Relaxed structures from a DFT study of these cases:
- a Si dangling bond (backed by three Si, a model of the Pb1 centre) with added NH2 near the interface of SiO2 on Si(001)
- a Si dangling bond (backed by three Si, a model of the Pb1 centre) near the interface of SiO2 on Si(001)

They can include metastable forms and reference structures, such as a clean host or a free molecule. Learned potentials proposed many of the starting structures, and made any amorphous part.

A periodic cell (H7NO86Si166, charge +2), relaxed in r2SCAN:
260
Lattice="12.1738 0 0 0 12.1738 0 -0.3008 0.1299 29.8115" pbc="T T T"
O 0.937 8.327 0.043
O 5.965 6.093 0.121
Si 9.37 11.267 0.137
O 3.83 1.397 0.254
Si 2.442 8.946 0.377
Si 2.273 0.944 0.541
O 10.428 10.094 0.499
Si 4.473 5.572 0.628
Si 11.696 7.681 0.646
Si 5.308 1.942 0.719
Si 11.907 3.926 0.731
Si 7.456 6.645 0.676
Si 7.095 10.618 0.67
Si 9.556 3.294 0.895
O 9.934 0.315 1.037
Si 2.337 10.99 1.694
Si 3.514 7.359 1.841
Si 10.901 9.449 1.948
Si 6.133 0.119 1.996
Si 1.114 2.458 1.965
Si 8.41 4.981 2.037
Si 12.093 5.875 2.015
Si 7.197 8.622 1.952
Si 4.819 3.764 2.09
Si 9.681 1.408 2.229
Si 0.526 10.423 3.168
Si 4.178 11.577 3.162
Si 2.922 3.153 3.325
Si 1.762 6.657 3.267
Si 5.322 8.025 3.25
Si 9.036 9.111 3.348
Si 6.646 4.302 3.422
Si 10.237 5.561 3.404
Si 7.833 0.717 3.471
Si 11.588 1.805 3.47
Si 3.55 1.233 4.59
Si 1.129 8.566 4.571
Si 10.875 3.694 4.726
Si 2.357 4.928 4.743
Si 5.985 6.194 4.664
Si 4.753 9.818 4.652
Si 8.451 10.978 4.703
Si -0.042 12.122 4.737
Si 7.215 2.506 4.818
Si 9.646 7.358 4.779
Si 1.779 0.622 6.037
Si 5.337 1.852 6.04
Si 11.519 7.984 6.034
Si 2.934 9.171 5.994
Si 6.596 10.383 6.029
Si 9.066 3.093 6.111
Si 0.519 4.323 6.071
Si 4.198 5.537 6.055
Si 7.798 6.749 6.077
Si 10.27 11.572 6.068
Si 5.988 0.037 7.402
Si 9.671 1.243 7.426
Si 1.14 2.465 7.392
Si 4.773 3.687 7.409
Si 8.425 4.922 7.442
Si 12.095 6.153 7.417
Si 3.565 7.365 7.4
Si 7.202 8.575 7.432
Si 10.883 9.769 7.44
Si 2.361 10.98 7.407
Si 7.82 0.651 8.755
Si 11.492 1.872 8.767
Si 2.955 3.085 8.762
Si 6.599 4.284 8.78
Si 10.27 5.535 8.774
Si 1.754 6.737 8.767
Si 5.388 7.947 8.788
Si 9.041 9.159 8.789
Si 0.53 10.406 8.778
Si 4.171 11.589 8.769
Si -0.075 0.065 10.137
Si 3.561 1.256 10.12
Si 7.23 2.471 10.137
Si 10.893 3.705 10.131
Si 2.366 4.907 10.13
Si 1.124 8.559 10.11
Si 4.783 9.778 10.136
Si 8.434 11.011 10.12
Si 5.983 6.103 10.154
Si 9.631 7.321 10.152
Si 1.74 0.671 11.504
Si 5.39 1.857 11.469
Si 9.061 3.113 11.487
Si 0.567 4.284 11.494
Si 4.169 5.499 11.538
Si 7.815 6.689 11.53
Si 11.477 7.937 11.476
Si 2.944 9.147 11.466
Si 6.605 10.41 11.482
Si 10.253 11.642 11.474
Si 9.677 1.308 12.843
Si -0.037 6.113 12.822
Si 7.181 8.56 12.802
Si 10.829 9.78 12.776
Si 2.329 10.972 12.789
Si 5.994 0.061 12.851
Si 1.184 2.492 12.915
Si 4.802 3.647 12.873
Si 8.441 4.873 12.936
Si 3.53 7.351 12.867
Si 8.986 9.214 14.14
Si 0.487 10.336 14.115
Si 7.825 0.759 14.184
Si 11.491 1.914 14.232
Si 10.36 5.516 14.21
Si 5.37 7.987 14.194
Si 4.133 11.561 14.154
Si 3.049 3.017 14.31
Si 6.581 4.232 14.302
Si 1.736 6.698 14.275
Si 9.719 7.412 15.438
Si -0.108 12.167 15.441
Si 5.971 6.167 15.507
Si 8.361 11.075 15.456
Si 2.508 4.895 15.624
Si 1.041 8.549 15.567
Si 4.768 9.793 15.568
Si 3.592 1.108 15.652
Si 10.925 3.719 15.661
Si 7.146 2.4 15.773
Si 7.944 6.603 16.68
Si 1.769 0.117 16.831
Si 6.433 10.942 16.811
Si 10.27 11.456 16.751
Si 8.889 3.561 16.916
Si 11.239 8.472 16.923
Si 2.819 9.358 16.852
Si 5.535 1.063 17.029
Si 0.683 4.335 16.959
Si 4.309 5.575 17.047
O 8.294 5.077 17.139
O 10.731 9.971 17.269
O 2.31 10.828 17.337
O 0.394 5.803 17.6
H 4.799 4.341 17.731
H 10.023 0.163 17.922
O 7.847 7.644 17.923
O 1.257 0.786 18.218
O 1.038 3.371 18.224
O 3.058 8.42 18.18
O 6.885 10.172 18.196
O 9.226 3.109 18.448
O 11.329 7.848 18.421
Si 4.139 7.303 18.684
Si 7.024 8.688 18.842
Si 11.712 6.346 18.863
O 10.378 5.462 18.995
O 5.531 8.086 18.964
Si 1.584 2.108 19.077
Si 4.604 1.358 19.233
O 3.196 2.207 19.249
Si 9.674 4.15 19.624
O 4.319 12.027 19.804
O 5.624 2.144 20.211
O 0.439 6.333 20.178
O 3.714 6.715 20.153
O 7.826 8.815 20.228
O 0.793 1.979 20.479
O 10.773 3.414 20.509
O 8.405 4.648 20.456
H 2.134 10.998 20.59
O 6.067 5.718 20.805
O 10.59 0.867 21.146
O 8.008 1.483 21.085
H 2.416 7.964 21.142
O 8.706 11.15 21.126
Si 3.463 11.384 21.056
Si 11.537 2.19 21.207
Si 4.705 6.35 21.411
Si 6.559 2.035 21.531
Si 7.268 4.93 21.546
Si 8.126 9.703 21.553
Si 9.107 0.441 21.658
Si 0.55 6.915 21.683
O 4.222 10.092 21.664
O 1.728 8.008 21.813
O 6.731 3.522 22.143
O 11.326 7.615 22.069
O 3.353 0.341 22.211
O 5.069 7.699 22.209
O 4.002 5.238 22.341
O 6.731 9.818 22.349
O 9.217 9.039 22.517
O 5.869 1.07 22.644
O 0.783 5.623 22.63
Si 5.238 9.259 22.593
O 11.768 2.64 22.74
O 7.772 5.85 22.781
Si 4.341 1.13 23.212
O 3.895 2.676 23.166
O 9.973 4.584 23.204
Si 10.403 8.231 23.229
O 9.018 0.523 23.275
Si 3.876 4.218 23.593
Si 10.988 3.509 23.861
Si 8.958 5.658 23.868
O 9.735 7.047 24.122
Si 1.071 5.276 24.174
O 11.303 9.148 24.223
O 4.962 9.427 24.191
O 2.46 4.488 24.314
O 11.292 0.246 24.467
Si 9.839 0.938 24.594
O 4.25 0.451 24.688
O 5.048 4.486 24.688
O 10.069 2.527 24.753
O -0.094 4.302 24.751
O 1.108 6.651 25.005
O 1.694 11.999 24.967
O 4.81 7.03 25.113
O 8.397 5.109 25.274
Si 5.422 8.489 25.432
O 7.048 8.49 25.595
Si 0.216 12.162 25.609
Si 11.185 9.38 25.829
Si 3.085 12.279 25.757
O 9.07 0.457 25.912
Si 4.952 5.605 25.853
O 9.59 9.421 26.088
O -0.247 10.755 26.305
Si 1.107 7.375 26.442
O 2.245 8.528 26.41
O 0.313 1.32 26.575
O 11.859 8.136 26.641
Si 8.073 9.263 26.59
O 2.914 1.394 26.74
Si 7.75 5.068 26.742
O 3.318 11.006 26.729
O 3.689 5.251 26.779
O 6.282 5.738 26.754
O 7.462 10.752 26.79
O 4.79 8.943 26.866
O 7.463 3.545 27.192
Si 3.285 9.465 27.208
Si 8.281 12.091 27.185
Si 1.559 1.939 27.448
O 1.748 3.56 27.617
O 1.394 6.228 27.576
O 7.256 1.019 27.773
Si 2.474 5.019 27.799
O 8.722 5.869 27.773
O 8.148 8.478 28.009
Si 7.287 2.507 28.402
O 9.312 11.726 28.378
H 5.801 9.735 28.591
H 5.49 11.342 28.61
Si 8.717 7.16 28.779
O 2.92 9.327 28.783
O 1.284 1.238 28.893
H -0.146 4.302 29.142
N 5.679 10.537 29.194
O 5.899 2.609 29.258
O 3.143 5.172 29.281
O 10.24 7.428 29.34
O 8.559 2.782 29.36

A periodic cell (H7NO86Si166), relaxed in r2SCAN:
260
Lattice="12.1738 0 0 0 12.1738 0 -0.3008 0.1299 29.8115" pbc="T T T"
O 0.938 8.329 0.029
O 5.968 6.095 0.115
O 3.828 1.389 0.235
Si 9.359 11.266 0.152
Si 2.442 8.947 0.398
O 10.433 10.109 0.502
Si 2.273 0.931 0.557
Si 4.48 5.571 0.648
Si 5.299 1.934 0.732
Si 11.914 3.92 0.742
Si 7.455 6.643 0.69
Si 11.702 7.686 0.658
Si 7.09 10.611 0.691
Si 9.565 3.297 0.902
O 9.917 0.331 1.026
Si 2.334 10.985 1.682
Si 3.513 7.356 1.831
Si 10.908 9.449 1.949
Si 6.128 0.119 1.998
Si 1.123 2.446 1.961
Si 8.414 4.981 2.041
Si 12.094 5.876 1.999
Si 7.2 8.615 1.96
Si 4.822 3.758 2.084
Si 9.68 1.414 2.234
Si 0.525 10.429 3.176
Si 4.172 11.574 3.169
Si 2.922 3.156 3.33
Si 1.761 6.655 3.269
Si 5.319 8.023 3.256
Si 6.646 4.302 3.423
Si 10.244 5.565 3.404
Si 9.04 9.116 3.352
Si 7.832 0.72 3.474
Si 11.593 1.802 3.47
Si 3.542 1.234 4.581
Si 1.127 8.562 4.558
Si 4.75 9.817 4.648
Si 10.877 3.695 4.715
Si 2.364 4.934 4.736
Si 5.99 6.195 4.657
Si 8.447 10.98 4.697
Si -0.043 12.122 4.736
Si 7.213 2.51 4.815
Si 9.651 7.359 4.774
Si 1.779 0.625 6.038
Si 5.333 1.849 6.035
Si 11.523 7.985 6.034
Si 2.93 9.168 5.992
Si 6.594 10.384 6.03
Si 9.069 3.094 6.106
Si 0.522 4.323 6.065
Si 4.201 5.542 6.055
Si 7.799 6.751 6.075
Si 10.269 11.571 6.067
Si 5.984 0.036 7.396
Si 9.671 1.243 7.417
Si 1.141 2.47 7.387
Si 4.775 3.689 7.398
Si 8.43 4.923 7.436
Si -0.073 6.151 7.409
Si 3.567 7.366 7.396
Si 7.204 8.574 7.427
Si 10.881 9.768 7.437
Si 2.357 10.979 7.399
Si 7.822 0.65 8.751
Si 11.493 1.871 8.764
Si 2.955 3.091 8.758
Si 6.598 4.286 8.775
Si 10.271 5.539 8.769
Si 1.753 6.739 8.766
Si 5.388 7.951 8.785
Si 9.042 9.158 8.789
Si 0.531 10.406 8.777
Si 4.171 11.586 8.765
Si -0.077 0.065 10.136
Si 3.559 1.258 10.11
Si 7.231 2.471 10.131
Si 10.895 3.707 10.125
Si 2.37 4.911 10.13
Si 1.122 8.561 10.113
Si 4.783 9.778 10.135
Si 8.433 11.009 10.118
Si 5.984 6.106 10.151
Si 9.636 7.32 10.156
Si 1.744 0.671 11.501
Si 5.39 1.856 11.463
Si 9.059 3.115 11.484
Si 0.565 4.289 11.491
Si 4.167 5.507 11.538
Si 7.813 6.69 11.527
Si 11.477 7.938 11.478
Si 2.947 9.149 11.463
Si 6.608 10.407 11.48
Si 10.256 11.637 11.474
Si 5.993 0.06 12.847
Si 9.677 1.308 12.839
Si -0.036 6.112 12.83
Si 7.184 8.559 12.808
Si 10.829 9.778 12.788
Si 2.329 10.971 12.789
Si 1.183 2.494 12.91
Si 4.804 3.648 12.866
Si 8.443 4.875 12.937
Si 3.529 7.358 12.875
Si 8.987 9.207 14.14
Si 0.497 10.334 14.111
Si 7.826 0.757 14.18
Si 11.493 1.911 14.23
Si 10.354 5.52 14.207
Si 5.37 7.989 14.187
Si 4.138 11.561 14.152
Si 3.048 3.021 14.304
Si 6.575 4.235 14.297
Si 1.733 6.706 14.273
Si -0.103 12.163 15.439
Si 5.973 6.172 15.51
Si 9.718 7.411 15.457
Si 8.366 11.076 15.459
Si 3.589 1.111 15.647
Si 2.502 4.898 15.621
Si 1.046 8.555 15.583
Si 4.771 9.792 15.575
Si 10.921 3.719 15.657
Si 7.149 2.402 15.767
Si 7.94 6.598 16.672
Si 10.277 11.45 16.744
Si 1.773 0.114 16.827
Si 2.826 9.363 16.844
Si 6.438 10.936 16.802
Si 8.887 3.562 16.909
Si 0.68 4.33 16.947
Si 11.245 8.473 16.912
Si 5.538 1.059 17.017
Si 4.302 5.58 17.037
O 8.291 5.073 17.156
O 10.729 9.969 17.283
O 2.32 10.833 17.349
O 0.392 5.793 17.607
H 4.794 4.357 17.743
H 10.033 0.164 17.912
O 7.841 7.632 17.931
O 1.26 0.78 18.222
O 1.039 3.369 18.222
O 3.061 8.432 18.189
O 6.883 10.169 18.2
O 9.23 3.108 18.448
O 11.34 7.853 18.422
Si 4.136 7.306 18.673
Si 7.022 8.683 18.836
Si 11.71 6.351 18.856
O 10.373 5.472 19.009
O 5.53 8.083 18.986
Si 1.585 2.107 19.069
Si 4.609 1.359 19.216
O 3.197 2.202 19.259
Si 9.671 4.152 19.616
O 4.331 12.03 19.811
O 3.71 6.714 20.149
O 5.624 2.145 20.209
O 0.432 6.328 20.181
O 7.826 8.814 20.228
O 0.791 1.983 20.475
O 10.764 3.417 20.514
O 8.403 4.641 20.462
H 2.138 11.002 20.584
O 6.066 5.717 20.809
O 8.005 1.479 21.093
H 2.409 7.952 21.124
O 8.71 11.149 21.134
Si 3.466 11.389 21.05
O 10.59 0.87 21.152
Si 11.536 2.195 21.201
Si 4.701 6.353 21.403
Si 6.554 2.033 21.527
Si 7.266 4.927 21.547
Si 8.124 9.7 21.548
Si 9.108 0.441 21.662
Si 0.545 6.914 21.678
O 4.219 10.097 21.67
O 1.73 8.003 21.805
O 6.726 3.519 22.145
O 11.326 7.621 22.072
O 3.347 0.341 22.212
O 5.067 7.699 22.207
O 3.999 5.241 22.338
O 6.729 9.819 22.347
O 9.212 9.035 22.519
O 5.864 1.069 22.643
O 0.776 5.628 22.634
Si 5.236 9.259 22.592
O 11.769 2.643 22.738
O 7.769 5.844 22.786
Si 4.336 1.13 23.211
O 3.894 2.678 23.165
O 9.969 4.581 23.21
Si 10.399 8.23 23.231
O 9.021 0.52 23.28
Si 3.874 4.221 23.589
Si 10.988 3.508 23.861
Si 8.953 5.654 23.875
O 9.733 7.043 24.121
Si 1.069 5.279 24.177
O 11.298 9.148 24.225
O 4.962 9.426 24.19
O 2.456 4.486 24.306
O 11.299 0.247 24.468
Si 9.843 0.933 24.601
O 4.246 0.451 24.686
O 5.045 4.489 24.684
O 10.073 2.524 24.753
O -0.096 4.303 24.752
O 1.111 6.652 25.008
O 1.695 11.992 24.969
O 4.808 7.032 25.106
O 8.394 5.107 25.281
Si 5.421 8.489 25.434
O 7.048 8.492 25.592
Si 0.219 12.162 25.615
Si 11.182 9.377 25.834
Si 3.086 12.274 25.762
O 9.081 0.45 25.917
Si 4.948 5.607 25.853
O 9.588 9.414 26.088
O -0.249 10.752 26.305
O 2.248 8.525 26.413
Si 1.111 7.371 26.451
O 0.319 1.319 26.576
O 11.861 8.132 26.637
Si 8.07 9.264 26.597
O 2.915 1.388 26.739
O 6.279 5.747 26.747
O 3.323 10.997 26.724
Si 7.747 5.076 26.755
O 3.681 5.25 26.768
O 7.461 10.757 26.774
O 4.789 8.939 26.865
O 7.453 3.556 27.202
Si 3.286 9.46 27.223
Si 8.278 12.092 27.192
Si 1.564 1.931 27.465
O 1.756 3.554 27.615
O 1.395 6.219 27.574
O 7.259 1.032 27.758
Si 2.48 5.014 27.811
O 8.72 5.886 27.772
O 8.139 8.48 28.01
Si 7.285 2.512 28.417
O 9.299 11.716 28.384
H 5.82 9.742 28.584
H 5.471 11.345 28.635
Si 8.717 7.169 28.798
O 2.921 9.325 28.789
O 1.284 1.222 28.896
H -0.155 4.297 29.147
N 5.688 10.533 29.198
O 5.896 2.601 29.261
O 3.157 5.17 29.277
O 10.242 7.445 29.336
O 8.564 2.788 29.358

A periodic cell (H7NO86Si166, charge +1, net moment 1 μB), relaxed in r2SCAN:
260
Lattice="12.1738 0 0 0 12.1738 0 -0.3008 0.1299 29.8115" pbc="T T T"
O 0.952 8.334 0.024
O 5.97 6.083 0.115
Si 9.333 11.261 0.127
O 3.841 1.359 0.247
Si 2.453 8.945 0.399
O 10.378 10.086 0.501
Si 2.276 0.931 0.55
Si 4.482 5.56 0.637
Si 11.711 7.688 0.645
Si 5.317 1.912 0.724
Si 11.913 3.919 0.737
Si 7.456 6.644 0.68
Si 7.063 10.641 0.66
Si 9.562 3.289 0.89
O 9.882 0.305 1.035
Si 2.33 10.985 1.702
Si 3.518 7.346 1.84
Si 7.188 8.621 1.941
Si 10.89 9.444 1.941
Si 6.132 0.116 2.033
Si 1.122 2.447 1.962
Si 8.414 4.976 2.031
Si 12.097 5.876 2.001
Si 4.825 3.744 2.078
Si 9.668 1.405 2.229
Si 0.513 10.421 3.171
Si 4.171 11.57 3.185
Si 2.926 3.148 3.326
Si 1.762 6.65 3.268
Si 5.326 8.017 3.254
Si 9.027 9.103 3.346
Si 6.648 4.296 3.417
Si 10.241 5.56 3.396
Si 7.837 0.714 3.496
Si 11.586 1.794 3.461
Si 3.543 1.233 4.594
Si 1.124 8.558 4.562
Si 10.876 3.688 4.713
Si 2.361 4.924 4.739
Si 5.988 6.185 4.66
Si 4.751 9.806 4.656
Si 8.453 10.967 4.707
Si -0.045 12.118 4.737
Si 7.212 2.51 4.825
Si 9.645 7.351 4.774
Si 1.775 0.619 6.04
Si 5.334 1.848 6.043
Si 11.518 7.978 6.032
Si 2.927 9.163 5.994
Si 6.595 10.377 6.033
Si 9.071 3.091 6.109
Si 0.52 4.316 6.064
Si 4.199 5.533 6.055
Si 7.797 6.743 6.076
Si 10.271 11.565 6.072
Si 5.986 0.031 7.401
Si 9.671 1.239 7.422
Si 1.137 2.464 7.392
Si 4.772 3.685 7.407
Si 8.429 4.919 7.441
Si 12.097 6.146 7.411
Si 3.564 7.359 7.399
Si 7.203 8.567 7.431
Si 10.884 9.761 7.441
Si 2.357 10.974 7.403
Si 7.822 0.647 8.754
Si 11.491 1.868 8.767
Si 2.953 3.084 8.761
Si 6.599 4.281 8.779
Si 10.271 5.533 8.773
Si 1.751 6.732 8.767
Si 5.387 7.944 8.786
Si 9.042 9.153 8.79
Si 0.531 10.401 8.78
Si 4.17 11.583 8.767
Si -0.076 0.06 10.137
Si 3.56 1.252 10.115
Si 7.231 2.466 10.135
Si 10.894 3.702 10.13
Si 2.367 4.904 10.132
Si 1.124 8.555 10.113
Si 4.783 9.773 10.135
Si 8.434 11.005 10.119
Si 5.984 6.101 10.153
Si 9.635 7.316 10.156
Si 1.742 0.667 11.503
Si 5.39 1.852 11.466
Si 9.06 3.11 11.487
Si 0.566 4.282 11.494
Si 4.168 5.499 11.539
Si 7.814 6.686 11.529
Si 11.478 7.934 11.478
Si 2.946 9.143 11.464
Si 6.608 10.404 11.481
Si 10.255 11.635 11.475
Si 5.994 0.056 12.848
Si 9.677 1.304 12.842
Si -0.035 6.109 12.827
Si 7.184 8.556 12.806
Si 10.83 9.775 12.784
Si 2.331 10.968 12.789
Si 1.185 2.489 12.913
Si 4.804 3.643 12.869
Si 8.442 4.871 12.937
Si 3.531 7.351 12.871
Si 8.988 9.206 14.141
Si 0.494 10.332 14.114
Si 7.827 0.754 14.181
Si 11.493 1.909 14.231
Si 10.357 5.515 14.208
Si 5.371 7.984 14.19
Si 4.138 11.557 14.153
Si 3.05 3.015 14.307
Si 6.578 4.229 14.3
Si 1.736 6.7 14.273
Si 9.721 7.408 15.449
Si -0.103 12.162 15.442
Si 5.973 6.166 15.509
Si 8.366 11.072 15.457
Si 2.508 4.894 15.621
Si 1.046 8.549 15.575
Si 4.771 9.789 15.572
Si 3.592 1.106 15.65
Si 10.924 3.716 15.658
Si 7.149 2.397 15.769
Si 7.943 6.596 16.673
Si 10.275 11.449 16.748
Si 1.774 0.112 16.831
Si 2.825 9.358 16.848
Si 6.438 10.935 16.805
Si 8.89 3.557 16.91
Si 0.684 4.331 16.949
Si 11.245 8.47 16.917
Si 5.539 1.057 17.024
Si 4.307 5.575 17.042
O 8.292 5.069 17.146
O 10.731 9.966 17.276
O 2.317 10.827 17.343
O 0.399 5.796 17.601
H 4.797 4.346 17.737
H 10.028 0.16 17.916
O 7.845 7.633 17.924
O 1.265 0.781 18.223
O 1.043 3.367 18.217
O 3.062 8.424 18.184
O 6.887 10.166 18.197
O 9.233 3.106 18.446
O 11.344 7.85 18.421
Si 4.14 7.302 18.68
Si 7.026 8.68 18.836
Si 11.716 6.346 18.857
O 10.377 5.468 18.994
O 5.533 8.081 18.976
Si 1.591 2.108 19.071
Si 4.61 1.357 19.226
O 3.203 2.207 19.252
Si 9.676 4.152 19.615
O 4.325 12.029 19.81
O 5.628 2.141 20.212
O 0.439 6.322 20.179
O 3.714 6.715 20.154
O 7.834 8.808 20.223
O 0.8 1.99 20.477
O 10.774 3.422 20.509
O 8.407 4.647 20.452
H 2.134 11.013 20.6
O 6.067 5.714 20.804
O 10.6 0.871 21.13
O 8.014 1.479 21.08
H 2.413 7.958 21.131
O 8.719 11.147 21.112
Si 3.467 11.39 21.06
Si 11.542 2.198 21.198
Si 4.707 6.352 21.408
Si 6.566 2.032 21.527
Si 7.271 4.928 21.541
Si 8.131 9.703 21.54
Si 9.12 0.438 21.642
Si 0.547 6.915 21.676
O 4.219 10.091 21.666
O 1.726 8.008 21.803
O 6.739 3.519 22.141
O 11.322 7.618 22.057
O 3.366 0.343 22.221
O 5.076 7.7 22.208
O 4.004 5.24 22.342
O 6.733 9.827 22.332
O 9.215 9.041 22.517
O 5.882 1.068 22.647
O 0.778 5.634 22.639
Si 5.244 9.262 22.587
O 11.767 2.643 22.735
O 7.773 5.85 22.776
Si 4.357 1.128 23.22
O 3.916 2.676 23.179
O 9.963 4.573 23.214
Si 10.402 8.229 23.221
O 9.041 0.513 23.259
Si 3.881 4.222 23.595
Si 10.987 3.504 23.863
Si 8.952 5.656 23.869
O 9.739 7.043 24.114
Si 1.072 5.276 24.179
O 11.308 9.141 24.215
O 4.978 9.436 24.186
O 2.457 4.479 24.305
O 11.329 0.247 24.44
Si 9.867 0.918 24.579
O 4.269 0.446 24.696
O 5.046 4.505 24.693
O 10.08 2.509 24.754
O -0.097 4.303 24.751
O 1.126 6.645 25.02
O 1.717 11.994 24.963
O 4.791 7.05 25.112
O 8.382 5.12 25.275
Si 5.428 8.499 25.431
O 7.056 8.486 25.592
Si 0.236 12.157 25.597
Si 11.191 9.375 25.822
Si 3.102 12.275 25.764
O 9.117 0.393 25.887
Si 4.942 5.626 25.856
O 9.595 9.414 26.078
O -0.237 10.75 26.288
Si 1.108 7.362 26.462
O 2.253 8.509 26.461
O 0.328 1.309 26.57
O 11.863 8.132 26.635
Si 8.081 9.26 26.589
O 2.926 1.391 26.741
Si 7.739 5.103 26.748
O 6.273 5.782 26.748
O 3.31 10.999 26.738
O 3.677 5.263 26.774
O 7.463 10.749 26.781
O 4.806 8.965 26.864
O 7.435 3.594 27.215
Si 3.3 9.461 27.227
Si 8.287 12.094 27.164
Si 1.569 1.928 27.454
O 1.755 3.549 27.616
O 1.38 6.21 27.59
O 7.297 1.071 27.684
Si 2.474 5.01 27.809
O 8.725 5.905 27.76
O 8.156 8.499 28.017
H 5.882 10.351 28.256
Si 7.297 2.515 28.395
O 9.296 11.726 28.374
Si 8.723 7.179 28.789
O 2.975 9.364 28.818
O 1.292 1.222 28.894
H -0.149 4.29 29.143
N 5.716 10.83 29.126
O 5.919 2.573 29.267
O 8.579 2.783 29.343
O 3.152 5.162 29.281
O 10.252 7.44 29.334
H 4.738 11.026 29.265
